Relaxed structures from a DFT study of the etch step (*N)2(*NH)HfF + HF(g) → (*N)2HfF2···*NH2 (HF adding across the Hf-N back bond (to *NH); Hf in place of the reacting Si atom; the site also has a dative bond to *NH) on β-Si3N4(0001) with 6.0 NH2 and 6.0 NH per nm²

They can include metastable forms, forms that only their symmetry keeps from distorting, and reference structures, such as a clean host or a free molecule. Many lattices were held, and may come from another functional. Learned potentials proposed many of the starting structures, and made any amorphous part.

A slab (2 F, 44 H, 1 Hf, 68 N and 44 Si atoms), relaxed in r2SCAN+rVV10 with the first 60 atoms held:
159
Lattice="13.1581 0 0 -6.5791 11.3953 0 0 0 25" pbc="T T F"
H 10.907 0.976 6
H 6.859 1.361 6
H 1.971 1.461 6
H 4.328 4.775 6
H 0.28 5.159 6
H 8.55 5.26 6
H -2.251 8.573 6
H 6.859 8.958 6
H 1.971 9.058 6
H 4.546 1.866 6.36
H -0.657 2.727 6.36
H 9.269 3.005 6.359
H -2.033 5.664 6.36
H 5.922 6.525 6.36
H 2.689 6.803 6.359
H 4.546 9.463 6.36
H -0.657 10.323 6.36
H -3.89 10.602 6.359
N 8.772 0 7.197
Si 10.487 0.212 7.197
Si 7.731 1.379 7.197
Si 1.52 2.207 7.197
N -0.203 2.392 7.197
N 4.609 2.426 7.197
N 8.752 2.779 7.197
N 2.193 3.798 7.197
Si 3.908 4.011 7.197
Si 1.152 5.177 7.197
Si 8.099 6.006 7.197
N -1.97 6.225 7.197
N 6.376 6.191 7.197
N 2.173 6.577 7.197
N -4.386 7.597 7.197
Si -2.672 7.809 7.197
Si 7.731 8.975 7.197
Si 1.52 9.804 7.197
N -0.203 9.989 7.197
N 4.609 10.023 7.197
N -4.406 10.375 7.197
N 4.386 0 8.649
N 10.985 1.02 8.649
N 1.97 1.372 8.649
N 6.783 1.406 8.649
Si 5.059 1.591 8.649
Si -1.152 2.42 8.649
Si 9.251 3.586 8.649
N -2.193 3.799 8.649
N 4.406 4.818 8.649
N 0.203 5.205 8.649
N 8.549 5.171 8.649
Si -1.52 5.389 8.649
Si 5.427 6.218 8.649
Si 2.672 7.384 8.649
N 4.386 7.597 8.649
N -2.173 8.617 8.649
N 1.97 8.969 8.649
N 6.782 9.003 8.649
Si 5.059 9.188 8.649
Si -1.152 10.017 8.649
Si -3.908 11.183 8.649
N 8.767 0.019 10.142
Si 10.492 0.214 10.107
Si 7.724 1.408 10.114
Si 1.509 2.206 10.096
N -0.22 2.397 10.108
N 4.608 2.411 10.099
N 8.757 2.805 10.106
N 2.196 3.802 10.144
Si 3.913 4.002 10.109
Si 1.16 5.19 10.113
Si 8.086 5.998 10.104
N -1.949 6.214 10.096
N 6.361 6.189 10.093
N 2.183 6.596 10.099
N 8.771 7.581 10.128
Si -2.668 7.792 10.097
Si 7.736 8.961 10.093
Si 1.516 9.816 10.097
N -0.206 9.982 10.086
N 4.612 10.019 10.092
N -4.361 10.315 10.057
N 2.003 1.289 11.421
Si 5.032 1.558 11.548
N -2.17 8.6 11.547
Si -1.143 9.981 11.542
Si -3.882 11.146 11.478
N 10.99 1.014 11.573
N 6.763 1.443 11.574
Si -1.137 2.416 11.596
Si 9.263 3.624 11.561
N 4.433 4.79 11.574
N 0.234 5.226 11.581
N 8.548 5.198 11.566
Si -1.488 5.397 11.565
Si 5.424 6.213 11.557
Si 2.67 7.42 11.553
N 4.393 7.604 11.637
N 1.959 8.994 11.554
N 6.802 9.054 11.557
Si 5.078 9.193 11.551
N -2.175 11.352 11.613
N -2.176 3.811 11.656
N 4.333 2.348 12.939
N 8.739 2.749 12.924
N -2.017 6.274 12.936
N 6.443 6.261 12.922
N -0.158 10.004 12.936
N 4.536 10.046 12.933
Si 10.444 0.218 13.004
Si 7.713 1.396 13.026
N -0.181 2.379 13.028
Si 8.135 6.06 13.02
N 2.169 6.588 12.953
Si -2.672 7.847 13.021
Si 7.724 9.031 13.029
Si 1.533 9.811 13.022
N -4.442 10.461 12.968
Si 3.922 4.051 13.06
Si 1.157 5.207 13.061
N 8.743 0.017 13.178
N -4.38 7.668 13.163
Hf 1.8 1.93 13.337
N 2.244 3.917 13.313
H -0.46 3.167 13.628
H -2.424 5.641 13.626
H 2.924 6.558 13.636
H 6.094 6.928 13.612
H 4.123 9.402 13.61
H -0.554 10.622 13.641
H -3.685 10.385 13.652
H 4.742 1.934 13.778
H 9.287 2.922 13.761
H 11.908 1.404 14.35
N 6.705 1.426 14.443
N 0.124 5.137 14.439
N 8.697 5.286 14.447
N -2.241 8.754 14.423
N 6.722 8.932 14.429
N 2.1 9.014 14.446
N 10.986 0.983 14.509
N 4.567 4.81 14.451
H 5.537 5.082 14.51
H -0.569 5.857 14.575
H 1.783 8.067 14.606
H -1.263 8.903 14.626
H 6.06 9.684 14.562
H 6.417 2.365 14.705
H 8.481 4.343 14.733
F 2.151 1.225 15.126
H 11.097 0.257 15.216
H 7.211 1.06 15.243
H 10.124 1.898 15.202
H 4.159 4.557 15.339
H 0.579 4.877 15.304
H 8.833 5.88 15.252
H -2.761 8.527 15.26
H 7.232 8.75 15.284
H 2.035 9.573 15.287
F 9.467 2.533 15.7

A slab (2 F, 44 H, 1 Hf, 68 N and 44 Si atoms), relaxed in r2SCAN+rVV10 with the first 60 atoms held:
159
Lattice="13.1581 0 0 -6.5791 11.3953 0 0 0 25" pbc="T T F"
H 10.907 0.976 6
H 6.859 1.361 6
H 1.971 1.461 6
H 4.328 4.775 6
H 0.28 5.159 6
H 8.55 5.26 6
H -2.251 8.573 6
H 6.859 8.958 6
H 1.971 9.058 6
H 4.546 1.866 6.36
H -0.657 2.727 6.36
H 9.269 3.005 6.359
H -2.033 5.664 6.36
H 5.922 6.525 6.36
H 2.689 6.803 6.359
H 4.546 9.463 6.36
H -0.657 10.323 6.36
H -3.89 10.602 6.359
N 8.772 0 7.197
Si 10.487 0.212 7.197
Si 7.731 1.379 7.197
Si 1.52 2.207 7.197
N -0.203 2.392 7.197
N 4.609 2.426 7.197
N 8.752 2.779 7.197
N 2.193 3.798 7.197
Si 3.908 4.011 7.197
Si 1.152 5.177 7.197
Si 8.099 6.006 7.197
N -1.97 6.225 7.197
N 6.376 6.191 7.197
N 2.173 6.577 7.197
N -4.386 7.597 7.197
Si -2.672 7.809 7.197
Si 7.731 8.975 7.197
Si 1.52 9.804 7.197
N -0.203 9.989 7.197
N 4.609 10.023 7.197
N -4.406 10.375 7.197
N 4.386 0 8.649
N 10.985 1.02 8.649
N 1.97 1.372 8.649
N 6.783 1.406 8.649
Si 5.059 1.591 8.649
Si -1.152 2.42 8.649
Si 9.251 3.586 8.649
N -2.193 3.799 8.649
N 4.406 4.818 8.649
N 0.203 5.205 8.649
N 8.549 5.171 8.649
Si -1.52 5.389 8.649
Si 5.427 6.218 8.649
Si 2.672 7.384 8.649
N 4.386 7.597 8.649
N -2.173 8.617 8.649
N 1.97 8.969 8.649
N 6.782 9.003 8.649
Si 5.059 9.188 8.649
Si -1.152 10.017 8.649
Si -3.908 11.183 8.649
N 8.768 0.02 10.134
Si 10.492 0.215 10.105
Si 7.721 1.404 10.114
Si 1.511 2.208 10.097
N -0.219 2.397 10.109
N 4.607 2.413 10.098
N 8.751 2.804 10.109
N 2.195 3.804 10.142
Si 3.912 4.005 10.107
Si 1.159 5.191 10.112
Si 8.086 5.996 10.105
N -1.953 6.212 10.098
N 6.363 6.191 10.092
N 2.181 6.597 10.099
N 8.77 7.58 10.128
Si -2.67 7.791 10.096
Si 7.736 8.961 10.093
Si 1.521 9.817 10.095
N -0.204 9.981 10.087
N 4.615 10.02 10.093
N -4.363 10.317 10.058
N 2.014 1.297 11.426
N -2.18 8.604 11.547
N 1.973 8.998 11.548
Si -1.146 9.983 11.535
Si -3.881 11.149 11.477
N 10.992 1.014 11.57
N 6.757 1.425 11.572
Si 5.024 1.566 11.554
Si -1.133 2.414 11.599
Si 9.251 3.616 11.57
N 4.423 4.806 11.563
N 0.229 5.223 11.578
N 8.549 5.197 11.568
Si -1.493 5.39 11.564
Si 5.423 6.217 11.554
Si 2.672 7.421 11.552
N 4.394 7.608 11.639
N 6.804 9.055 11.557
Si 5.08 9.196 11.553
N -2.177 11.353 11.611
N -2.183 3.804 11.668
N 8.713 2.744 12.939
N -2.014 6.27 12.936
N 6.444 6.26 12.918
N -0.152 9.975 12.922
N 4.553 10.05 12.941
Si 10.445 0.217 12.998
Si 7.701 1.376 13.027
N -0.174 2.373 13.028
N 4.349 2.362 12.955
Si 3.921 4.06 13.047
Si 8.132 6.061 13.02
N 2.161 6.596 12.954
Si -2.673 7.839 13.015
Si 7.722 9.032 13.03
Si 1.539 9.805 13.019
N -4.441 10.459 12.967
N 8.75 0.006 13.143
Si 1.154 5.209 13.056
N -4.379 7.671 13.165
Hf 1.814 1.933 13.347
N 2.242 3.92 13.301
H -0.446 3.164 13.626
H -2.431 5.64 13.623
H 2.922 6.551 13.633
H 6.078 6.897 13.626
H 4.143 9.405 13.617
H 4.97 2.109 13.744
H -0.681 10.227 13.746
H -3.696 10.417 13.663
H 9.285 2.905 13.762
H 11.88 1.434 14.348
N 6.696 1.508 14.442
N 4.538 4.852 14.438
N 0.126 5.127 14.438
N 8.704 5.29 14.445
N -2.203 8.711 14.444
N 6.73 8.936 14.436
N 10.964 0.996 14.508
H 5.531 5.021 14.516
N 2.086 9.025 14.455
H -0.582 5.832 14.578
H 1.801 8.072 14.632
H 6.079 9.695 14.581
H 8.48 4.349 14.729
H -1.245 8.597 14.751
H 6.434 0.634 14.882
F 2.092 1.207 15.142
H 11.095 0.271 15.212
H 10.088 1.877 15.194
H 7.167 2.064 15.151
H -2.825 8.554 15.227
H 4.142 4.521 15.308
H 0.584 4.866 15.301
H 8.83 5.885 15.252
H 7.238 8.732 15.288
H 2.067 9.594 15.291
F 9.416 2.511 15.698

A slab (2 F, 44 H, 1 Hf, 68 N and 44 Si atoms), relaxed in r2SCAN+rVV10 with the first 60 atoms held:
159
Lattice="13.1581 0 0 -6.5791 11.3953 0 0 0 25" pbc="T T F"
H 10.907 0.976 6
H 6.859 1.361 6
H 1.971 1.461 6
H 4.328 4.775 6
H 0.28 5.159 6
H 8.55 5.26 6
H -2.251 8.573 6
H 6.859 8.958 6
H 1.971 9.058 6
H 4.546 1.866 6.36
H -0.657 2.727 6.36
H 9.269 3.005 6.359
H -2.033 5.664 6.36
H 5.922 6.525 6.36
H 2.689 6.803 6.359
H 4.546 9.463 6.36
H -0.657 10.323 6.36
H -3.89 10.602 6.359
N 8.772 0 7.197
Si 10.487 0.212 7.197
Si 7.731 1.379 7.197
Si 1.52 2.207 7.197
N -0.203 2.392 7.197
N 4.609 2.426 7.197
N 8.752 2.779 7.197
N 2.193 3.798 7.197
Si 3.908 4.011 7.197
Si 1.152 5.177 7.197
Si 8.099 6.006 7.197
N -1.97 6.225 7.197
N 6.376 6.191 7.197
N 2.173 6.577 7.197
N -4.386 7.597 7.197
Si -2.672 7.809 7.197
Si 7.731 8.975 7.197
Si 1.52 9.804 7.197
N -0.203 9.989 7.197
N 4.609 10.023 7.197
N -4.406 10.375 7.197
N 4.386 0 8.649
N 10.985 1.02 8.649
N 1.97 1.372 8.649
N 6.783 1.406 8.649
Si 5.059 1.591 8.649
Si -1.152 2.42 8.649
Si 9.251 3.586 8.649
N -2.193 3.799 8.649
N 4.406 4.818 8.649
N 0.203 5.205 8.649
N 8.549 5.171 8.649
Si -1.52 5.389 8.649
Si 5.427 6.218 8.649
Si 2.672 7.384 8.649
N 4.386 7.597 8.649
N -2.173 8.617 8.649
N 1.97 8.969 8.649
N 6.782 9.003 8.649
Si 5.059 9.188 8.649
Si -1.152 10.017 8.649
Si -3.908 11.183 8.649
N 8.764 0.016 10.143
Si 10.487 0.209 10.1
Si 7.725 1.409 10.114
Si 1.516 2.207 10.094
N -0.214 2.39 10.105
N 4.615 2.414 10.101
N 8.754 2.804 10.107
N 2.198 3.805 10.14
Si 3.915 4.004 10.109
Si 1.155 5.187 10.12
Si 8.09 6.002 10.102
N -1.957 6.215 10.1
N 6.363 6.189 10.093
N 2.177 6.597 10.107
N 8.769 7.585 10.111
Si -2.672 7.799 10.093
Si 7.738 8.963 10.09
Si 1.516 9.813 10.098
N -0.204 9.984 10.085
N 4.607 10.014 10.093
N -4.364 10.321 10.058
N 2.015 1.298 11.421
N -2.197 8.631 11.53
Si -1.147 9.986 11.536
Si -3.878 11.151 11.48
N 10.979 1.013 11.56
N 6.774 1.448 11.583
Si 5.039 1.564 11.553
Si -1.138 2.41 11.581
Si 9.265 3.631 11.558
N -2.173 3.798 11.632
N 4.435 4.793 11.574
N 0.226 5.205 11.593
N 8.568 5.209 11.559
Si -1.504 5.395 11.571
Si 5.435 6.21 11.562
Si 2.671 7.414 11.565
N 4.395 7.6 11.65
N 1.965 8.994 11.561
N 6.803 9.057 11.55
Si 5.082 9.19 11.551
N -2.17 11.361 11.615
N 4.354 2.352 12.949
N 8.753 2.755 12.935
N 6.454 6.244 12.929
N -2.016 6.279 12.936
N -0.155 10.003 12.928
N 4.555 10.054 12.934
Si 10.451 0.217 12.985
Si 7.728 1.406 13.031
N -0.188 2.334 13.016
Si 8.155 6.069 13.029
N 2.172 6.582 12.978
Si -2.666 7.845 13.003
Si 7.73 9.032 13.019
Si 1.535 9.815 13.024
N -4.451 10.476 12.973
Si 3.924 4.047 13.055
Si 1.159 5.196 13.063
N -4.368 7.679 13.107
N 8.752 0.023 13.195
Hf 1.787 1.924 13.339
N 2.246 3.903 13.281
H 2.963 6.505 13.617
H 6.115 6.928 13.609
H 4.162 9.417 13.628
H -0.687 2.855 13.737
H 9.318 2.993 13.745
H -1.414 6.052 13.74
H -3.696 10.392 13.66
H -0.585 10.564 13.658
H 4.787 1.951 13.782
N -2.223 8.721 14.423
N 6.744 8.893 14.424
N 2.099 9.017 14.448
N 10.994 0.959 14.523
N 6.736 1.45 14.459
N 4.539 4.823 14.45
H 5.492 5.147 14.519
N 8.505 5.312 14.528
N 0.139 5.352 14.467
H 11.998 0.822 14.63
H 1.817 8.053 14.566
H -1.239 8.803 14.635
H 8.034 4.429 14.675
H 6.109 9.643 14.651
H 10.898 2.3 14.818
H 6.457 2.367 14.788
H -0.404 4.559 14.796
H 9.481 5.181 14.768
F 10.922 3.348 15.041
F 2.1 1.236 15.144
H 7.097 0.923 15.244
H -2.74 8.427 15.243
H 7.235 8.56 15.245
H 10.53 0.462 15.281
H 4.116 4.587 15.336
H 0.628 5.745 15.263
H 1.99 9.544 15.305

A slab (2 F, 44 H, 1 Hf, 68 N and 44 Si atoms), relaxed in r2SCAN+rVV10 with the first 60 atoms held:
159
Lattice="13.1581 0 0 -6.5791 11.3953 0 0 0 25" pbc="T T F"
H 10.907 0.976 6
H 6.859 1.361 6
H 1.971 1.461 6
H 4.328 4.775 6
H 0.28 5.159 6
H 8.55 5.26 6
H -2.251 8.573 6
H 6.859 8.958 6
H 1.971 9.058 6
H 4.546 1.866 6.36
H -0.657 2.727 6.36
H 9.269 3.005 6.359
H -2.033 5.664 6.36
H 5.922 6.525 6.36
H 2.689 6.803 6.359
H 4.546 9.463 6.36
H -0.657 10.323 6.36
H -3.89 10.602 6.359
N 8.772 0 7.197
Si 10.487 0.212 7.197
Si 7.731 1.379 7.197
Si 1.52 2.207 7.197
N -0.203 2.392 7.197
N 4.609 2.426 7.197
N 8.752 2.779 7.197
N 2.193 3.798 7.197
Si 3.908 4.011 7.197
Si 1.152 5.177 7.197
Si 8.099 6.006 7.197
N -1.97 6.225 7.197
N 6.376 6.191 7.197
N 2.173 6.577 7.197
N -4.386 7.597 7.197
Si -2.672 7.809 7.197
Si 7.731 8.975 7.197
Si 1.52 9.804 7.197
N -0.203 9.989 7.197
N 4.609 10.023 7.197
N -4.406 10.375 7.197
N 4.386 0 8.649
N 10.985 1.02 8.649
N 1.97 1.372 8.649
N 6.783 1.406 8.649
Si 5.059 1.591 8.649
Si -1.152 2.42 8.649
Si 9.251 3.586 8.649
N -2.193 3.799 8.649
N 4.406 4.818 8.649
N 0.203 5.205 8.649
N 8.549 5.171 8.649
Si -1.52 5.389 8.649
Si 5.427 6.218 8.649
Si 2.672 7.384 8.649
N 4.386 7.597 8.649
N -2.173 8.617 8.649
N 1.97 8.969 8.649
N 6.782 9.003 8.649
Si 5.059 9.188 8.649
Si -1.152 10.017 8.649
Si -3.908 11.183 8.649
N 8.767 0.019 10.142
Si 10.492 0.214 10.107
Si 7.725 1.409 10.114
Si 1.509 2.206 10.096
N -0.22 2.397 10.108
N 4.608 2.411 10.099
N 8.756 2.805 10.107
N 2.196 3.802 10.145
Si 3.913 4.003 10.109
Si 1.16 5.19 10.113
Si 8.086 5.998 10.104
N -1.95 6.214 10.097
N 6.361 6.189 10.093
N 2.183 6.596 10.1
N 8.771 7.58 10.129
Si -2.668 7.792 10.097
Si 7.736 8.961 10.093
Si 1.516 9.817 10.097
N -0.206 9.982 10.086
N 4.612 10.019 10.092
N -4.361 10.315 10.057
N 2.003 1.288 11.421
Si 5.032 1.558 11.548
N -2.17 8.601 11.546
Si -1.143 9.981 11.541
Si -3.881 11.146 11.478
N 10.99 1.014 11.573
N 6.763 1.443 11.574
Si -1.137 2.416 11.597
Si 9.262 3.624 11.562
N 4.433 4.791 11.574
N 0.234 5.225 11.581
N 8.548 5.198 11.566
Si -1.488 5.397 11.565
Si 5.424 6.213 11.556
Si 2.671 7.42 11.553
N 4.393 7.604 11.638
N 1.96 8.994 11.554
N 6.803 9.056 11.557
Si 5.078 9.194 11.552
N -2.174 11.352 11.613
N -2.176 3.81 11.658
N 4.334 2.347 12.941
N 8.737 2.749 12.926
N -2.016 6.274 12.936
N 6.443 6.262 12.922
N -0.158 10.003 12.935
N 4.537 10.047 12.934
Si 10.443 0.219 13.005
Si 7.713 1.396 13.026
N -0.181 2.378 13.028
Si 8.135 6.061 13.02
N 2.169 6.588 12.953
Si -2.671 7.847 13.02
Si 7.725 9.033 13.028
Si 1.533 9.811 13.022
N -4.44 10.461 12.968
Si 3.923 4.051 13.06
Si 1.158 5.206 13.061
N 8.743 0.016 13.178
N -4.379 7.669 13.163
Hf 1.8 1.93 13.337
N 2.245 3.916 13.312
H -0.462 3.163 13.63
H -2.422 5.641 13.626
H 2.925 6.558 13.636
H 6.095 6.931 13.611
H 4.123 9.402 13.61
H -0.558 10.616 13.642
H -3.681 10.383 13.651
H 4.757 1.939 13.777
H 9.287 2.921 13.761
N 6.704 1.431 14.441
H 11.908 1.395 14.36
N 4.566 4.812 14.45
N 0.128 5.136 14.441
N 8.698 5.287 14.446
N -2.24 8.753 14.423
N 6.724 8.935 14.428
N 2.099 9.012 14.445
N 10.981 0.983 14.511
H 5.535 5.087 14.508
H -0.564 5.858 14.579
H 1.783 8.066 14.607
H -1.262 8.894 14.628
H 6.061 9.687 14.56
H 6.439 2.372 14.719
H 8.486 4.343 14.733
F 2.137 1.227 15.13
H 11.077 0.259 15.22
H 7.188 1.032 15.24
H 10.127 1.913 15.21
H 8.84 5.881 15.25
H 4.16 4.555 15.338
H 0.591 4.882 15.304
H -2.76 8.52 15.259
H 7.236 8.758 15.284
H 2.042 9.571 15.287
F 9.481 2.551 15.712
